CaPO3 (R-3)

CaPO3 was built from SrBiO3 (R-3; itself a constructed crystal) by replacing Sr by Ca, then replacing Bi by P.

How was it computed?
Structure relaxed by r2SCAN in the program VASP. Also run on that structure: the hybrid HSE06 (VASP). Relaxed separately: PBEsol (VASP).

Computing times, on virtual CPUs of a shared Intel Xeon server
Method | k-points | One run
r2SCAN (VASP) | 5×5×5 | 2.2 min on 1 CPU
PBEsol (VASP) | 5×5×5 | 45 s on 1 CPU
r2SCAN+D3(BJ) (VASP) | 5×5×5 | 2.4 min on 1 CPU
HLE17 (VASP) | 5×5×5 | 4.3 min on 1 CPU
Hartree-Fock (VASP) | 3×3×3 | 2.3 min on 8 CPUs
HSE06 (VASP) | 3×3×3 | 2.3 min on 8 CPUs
HSE06+BSE (VASP) | 6×6×6 | 16 min on 16 CPUs
One run is the wall time to compute the 10-atom cell from scratch, at fixed geometry with those k-points, plus any analysis of its bands, orbitals and charges, which differs between methods. Semilocal runs correct the energies, forces and stresses of HSE06 (VASP) for a coarse k-mesh, and a single run's time leaves them out. The time of a method with +BSE in its name includes its semilocal bands and screening, but not the run whose gap it borrows.

A machine-learned potential finds that this structure, once disturbed, distorts and gains at least 462 meV per atom. The formation energy's elemental references include orthorhombic P. Optical values are for the mean permittivity over polarisations, from direct transitions, broadened by 0.1 eV or more, and lack excitons, local fields and phonons. They have a k-mesh of their own (8×8×8), which can leave them a few per cent off. For HSE06 they come from the transitions of r2SCAN, all moved by the difference between the direct gaps, which can jump by a few tenths of an eV where that gap changes its k-point or its bands. The onset of absorption is not the band gap. In tests on known crystals, it was typically 23% too low in PBEsol and 8% too low in r2SCAN, but 9% too high with the hybrid HSE06. In tests on transparent crystals, the index at 589 nm was typically 11% too high in PBEsol and 6% too high in r2SCAN, and 3 or 4% off with the hybrid HSE06. The HSE06 k-mesh is coarse, which can put its gap about 0.05 eV off.

What does the calculation predict?
Property | r2SCAN | HSE06 | PBEsol
Band gap (eV) | 1.89 | 2.67 | 1.62
Formation energy (eV/atom) | −2.220 | n/a | −2.204
Volume per atom (Å³) | 10.26 | n/a | 10.18
Onset of strong absorption (10 per μm), in eV | 2.87 | 3.72 | 2.56
Reflectance at 589 nm (%) | 18.9 | 15.8 | 22.3

In r2SCAN the gap is indirect; the valence edge is mainly O p and P s; the conduction edge is mainly P p and P s. Hartree-Fock typically makes a semiconductor's gap 5.9 eV too wide. Hartree-Fock in the program VASP disagrees on the band gap, giving 9.63 eV. Excitons were added by the Bethe-Salpeter equation (HSE06+BSE, in VASP), on r2SCAN bands moved rigidly to the gap of HSE06. The equation's k-mesh and limited bands can put its refractive index 5% off, or 10% near the absorption edge. HSE06's gap is often 1 to 3 eV too narrow in a wide-gap crystal, and about 1 eV in a thin film, which puts the excitons too low by as much, and an index up to 15% too high. In HSE06+BSE, the mean refractive index at 589 nm is 2.43.

What is known of its stability?
At 0 K, PBEsol finds it unstable, with imaginary vibration at the zone centre (down to 320i cm⁻¹).

Where are the atoms?
{"space_group": "R-3 (No. 148, hexagonal axes)", "abc_angstrom": [5.294, 5.294, 12.684], "angles": [90, 90, 120], "sites": [["O", "18f", 0.0955, 0.3027, 0.0782], ["Ca", "6c", 0, 0, 0.2486], ["P", "3a", 0, 0, 0], ["P", "3b", 0, 0, 0.5]]}